Relaxed point defects in Ti4VGe3 (P-31m)

Each is one defect in a periodic cell, named by the atoms that it adds and removes. Nearby atoms may have rearranged, and its site needn't be the most stable one. Unless it was free, the lattice is the bulk crystal's, which may come from another functional.

One Ti vacancy (Ge36Ti47V12, net moment 7.4 μB), relaxed in r2SCAN:
95
Lattice="7.4895 0 -10.2315 -3.7448 6.4861 -10.2315 0 0 30.6944" pbc="T T T"
Ti 2.811 4.872 -14.071
Ge 0.809 6.485 -14.106
Ge 2.276 3.944 -11.473
Ti 4.676 4.856 -11.499
Ge -0.809 6.485 -11.473
Ti 1.88 6.485 -11.507
V 3.746 2.172 -10.232
V 0 4.324 -10.233
Ti 6.557 1.598 -8.974
Ti 2.828 4.856 -8.953
Ge 0.819 6.485 -8.983
Ti 3.759 2.17 -7.674
Ti 0 4.324 -7.671
Ti 5.619 0.021 -6.394
Ge 2.277 3.937 -6.357
Ti -2.807 4.88 -6.386
Ti 4.662 4.88 -6.373
Ti 1.885 6.478 -6.386
V 3.754 2.158 -5.115
V 0 4.324 -5.108
Ge 1.467 2.541 -3.872
Ge -2.277 3.946 -3.872
Ti 6.543 1.621 -3.848
Ti 2.808 4.866 -3.837
Ti -1.873 6.485 -3.837
Ti 3.745 2.162 -2.558
Ti 0 4.324 -2.548
Ti 0.946 1.621 -1.268
Ge -1.461 2.536 -1.242
Ge 2.279 3.953 -1.242
Ge -0.818 6.484 -1.242
V 3.735 2.158 0
V 0 4.324 0.061
Ge 5.213 3.937 1.241
Ti 1.87 0.021 1.278
Ge 1.442 2.585 1.293
Ge -2.227 3.945 1.293
Ti 2.827 4.88 1.258
Ge 0.785 6.442 1.293
Ti 3.73 2.17 2.558
Ge -1.442 2.585 3.822
Ge 2.227 3.945 3.822
Ti 4.661 4.856 3.838
Ge -0.785 6.442 3.822
Ge 2.941 0.003 3.874
Ti 0.932 1.598 3.858
V 3.743 2.172 5.116
V 0 4.324 5.054
Ge 4.556 0 6.36
Ge 1.461 2.536 6.358
Ge -2.279 3.953 6.358
Ti 2.814 4.856 6.383
Ge 0.818 6.484 6.358
Ti 3.745 2.162 7.674
Ti 0 4.324 7.664
Ti 5.612 0.009 8.964
Ti 0.935 1.622 8.953
Ge -1.467 2.541 8.988
Ge 2.277 3.946 8.988
Ti -2.808 4.866 8.953
Ti 1.873 6.485 8.953
V 3.753 2.156 10.231
V 0 4.324 10.224
Ti 1.85 0.009 11.489
Ti -0.923 1.615 11.501
Ti 6.536 1.609 11.51
Ge 1.473 2.546 11.473
Ti 2.807 4.88 11.501
Ti -1.885 6.478 11.501
Ti 3.745 2.145 12.789
Ti 0 4.324 12.786
Ti 5.64 0.009 14.09
Ti 0.954 1.609 14.069
Ge -1.462 2.535 14.098
Ge 6.016 2.546 14.106
Ge 2.281 3.953 14.098
Ge -0.819 6.485 14.098
V 3.737 2.156 15.348
V 0 4.324 15.348
Ti 1.877 0.009 16.615
Ti -0.931 1.616 16.623
Ge 1.467 2.543 16.588
Ge -2.276 3.944 16.588
Ti -1.88 6.485 16.623
Ti 3.744 2.162 17.905
Ti 0 4.324 17.905
Ge 2.934 0 19.219
Ti 0.931 1.616 19.187
Ge -1.467 2.543 19.222
Ti -2.811 4.872 19.187
Ge 4.548 0.003 21.704
Ge 1.462 2.535 21.712
Ge -2.281 3.953 21.712
Ti 0.923 1.615 24.309
Ti -0.935 1.622 26.857

One V vacancy (Ge36Ti48V11, net moment 3.9 μB), relaxed in r2SCAN:
95
Lattice="7.4895 0 -10.2315 -3.7448 6.4861 -10.2315 0 0 30.6944" pbc="T T T"
Ti 2.812 4.863 -14.069
Ge 0.814 6.485 -14.104
Ge 2.274 3.933 -11.469
Ti 4.665 4.863 -11.514
Ti 1.892 6.478 -11.511
V 3.768 2.175 -10.231
V 0 4.324 -10.231
Ti 6.544 1.608 -8.949
Ti 2.807 4.854 -8.95
Ti 3.735 2.166 -7.671
Ti 0 4.324 -7.662
Ti 5.618 0.004 -6.394
Ti -2.81 4.868 -6.385
Ti 4.675 4.867 -6.392
Ge 2.272 3.944 -6.348
Ge -0.807 6.481 -6.348
V 3.745 2.159 -5.116
V 0 4.324 -5.087
Ge 1.464 2.544 -3.866
Ge -2.274 3.947 -3.866
Ge 0.81 6.482 -3.866
Ti 2.814 4.867 -3.84
Ti 3.754 2.166 -2.56
Ti 0 4.324 -2.496
Ti 0.946 1.608 -1.283
Ti 4.683 4.854 -1.282
Ge 2.946 0.003 -1.238
Ge -1.452 2.549 -1.241
Ge 6.024 2.535 -1.236
Ge 2.263 3.955 -1.241
Ge -0.812 6.469 -1.241
V 3.722 2.175 0
Ge 4.561 0.001 1.236
Ge 1.452 2.549 1.241
Ge 5.215 3.933 1.238
Ge -2.263 3.955 1.241
Ge 0.812 6.469 1.241
Ti 1.882 0.004 1.282
Ti 2.825 4.863 1.283
Ti 0 4.324 2.496
Ti 3.746 2.152 2.56
Ti 5.621 0 3.846
Ti 0.937 1.615 3.84
Ti 4.677 4.863 3.837
Ge -1.464 2.544 3.866
Ge 2.274 3.947 3.866
Ge -0.81 6.482 3.866
V 3.748 2.164 5.116
V 0 4.324 5.087
Ge 1.465 2.546 6.348
Ge -2.272 3.944 6.348
Ge 0.807 6.481 6.348
Ti 1.867 0.003 6.392
Ti -0.934 1.618 6.385
Ti 6.55 1.619 6.394
Ti 2.81 4.868 6.385
Ti 3.736 2.168 7.671
Ti 0 4.324 7.662
Ti 5.624 0.015 8.949
Ti 0.944 1.628 8.95
Ge 6.014 2.55 8.994
Ge 2.282 3.949 8.995
V 3.745 2.135 10.231
V 0 4.324 10.231
Ti 1.866 0.015 11.514
Ti -0.919 1.609 11.511
Ti 6.545 1.628 11.513
Ge 1.476 2.55 11.469
Ge 5.208 3.949 11.468
Ti 2.811 4.886 11.511
Ti -1.892 6.478 11.511
Ti 3.753 2.168 12.792
Ti 0 4.324 12.787
Ti 5.622 0.003 14.071
Ti 0.939 1.619 14.069
Ge -1.465 2.539 14.104
Ge 2.278 3.948 14.104
Ge -0.814 6.485 14.104
V 3.742 2.164 15.347
V 0 4.324 15.347
Ti 1.868 0 16.617
Ti 6.553 1.615 16.623
Ge 1.465 2.539 16.591
Ge -2.278 3.948 16.591
Ti 3.744 2.152 17.903
Ti 0 4.324 17.907
Ge 2.928 0.001 19.227
Ti 5.608 0.004 19.181
Ti 0.919 1.609 19.183
Ti -2.811 4.886 19.183
Ge 4.543 0.003 21.701
Ge 1.465 2.535 21.699
Ti 0.934 1.618 24.309
Ge -1.465 2.546 24.346
Ti 1.872 0.004 26.857

One Ge vacancy (Ge35Ti48V12, net moment 3.4 μB), relaxed in r2SCAN:
95
Lattice="7.4895 0 -10.2315 -3.7448 6.4861 -10.2315 0 0 30.6944" pbc="T T T"
Ti 4.67 4.875 -16.615
Ti 2.813 4.872 -14.07
Ge 6.011 2.544 -11.467
Ge 2.284 3.966 -11.469
V 0.002 4.373 -10.237
Ti 6.552 1.617 -8.952
Ge 5.185 3.951 -8.991
Ti 2.771 4.972 -8.948
Ti 3.735 2.163 -7.672
Ti 0.026 4.397 -7.687
Ti 5.615 0 -6.397
Ge 6.018 2.539 -6.359
Ge 2.283 3.963 -6.366
V 3.741 2.163 -5.116
V 0.007 4.329 -5.114
Ge 4.553 0 -3.882
Ge 1.464 2.539 -3.875
Ge -2.275 3.95 -3.874
Ti 2.81 4.859 -3.836
Ti 3.741 2.158 -2.559
Ti 0 4.317 -2.55
Ti 5.585 0 -1.271
Ti 0.915 1.616 -1.286
Ti -2.81 4.881 -1.285
Ge 2.925 0 -1.217
Ge 6.029 2.52 -1.237
Ge 2.282 3.935 -1.232
V 3.747 2.113 -0.005
V 0.003 4.317 0.006
Ge 5.209 3.913 1.244
Ti 1.932 0 1.269
Ti 6.515 1.514 1.284
Ge 1.475 2.524 1.25
Ti 2.811 4.856 1.277
Ti 3.771 2.089 2.545
Ti -0.003 4.316 2.554
Ti 0.926 1.611 3.848
Ti 4.687 4.849 3.839
Ti -2.801 4.872 3.849
Ge 2.952 0 3.851
Ti 5.644 0 3.934
Ge 6.027 2.524 3.866
Ge 2.289 3.927 3.853
V 3.751 2.157 5.118
V 0.004 4.32 5.111
Ti 1.891 0 6.375
Ge 4.56 0 6.398
Ti -0.932 1.614 6.393
Ge 1.47 2.537 6.357
Ge -2.275 3.941 6.361
Ge 5.209 3.948 6.356
Ti 2.805 4.863 6.384
Ti 3.745 2.169 7.681
Ti -0.001 4.32 7.671
Ti 0.934 1.605 8.946
Ti 4.659 4.87 8.946
Ge 2.943 0 8.992
Ti 5.63 0 8.971
Ge 2.266 3.942 8.996
Ti -2.801 4.851 8.96
V 3.747 2.169 10.237
V -0.015 4.319 10.226
Ti 1.886 0 11.509
Ge 4.564 0 11.48
Ge 1.441 2.535 11.472
Ti 2.808 4.869 11.511
Ti 3.742 2.17 12.786
Ti -0.009 4.323 12.791
Ge 2.946 0 14.102
Ti 5.634 0 14.069
Ti 0.943 1.614 14.08
Ge 2.274 3.947 14.104
V 3.749 2.166 15.343
V -0.003 4.323 15.347
Ti 1.862 0 16.615
Ge 4.552 0 16.585
Ti -0.935 1.627 16.627
Ti 6.55 1.623 16.616
Ge 1.47 2.545 16.593
Ti 3.744 2.166 17.903
Ti -0.003 4.328 17.904
Ge 2.929 0 19.221
Ti 5.616 0 19.183
Ti 0.944 1.635 19.191
Ge -1.463 2.551 19.23
V 3.729 2.168 20.458
Ti 1.843 0 21.741
Ge 4.542 0 21.699
Ti -0.934 1.63 21.74
Ge 1.464 2.573 21.707
Ge -2.27 3.962 21.713
Ge 2.926 0 24.336
Ti 0.942 1.637 24.302
Ge -1.456 2.559 24.316
Ti 1.874 0 26.869
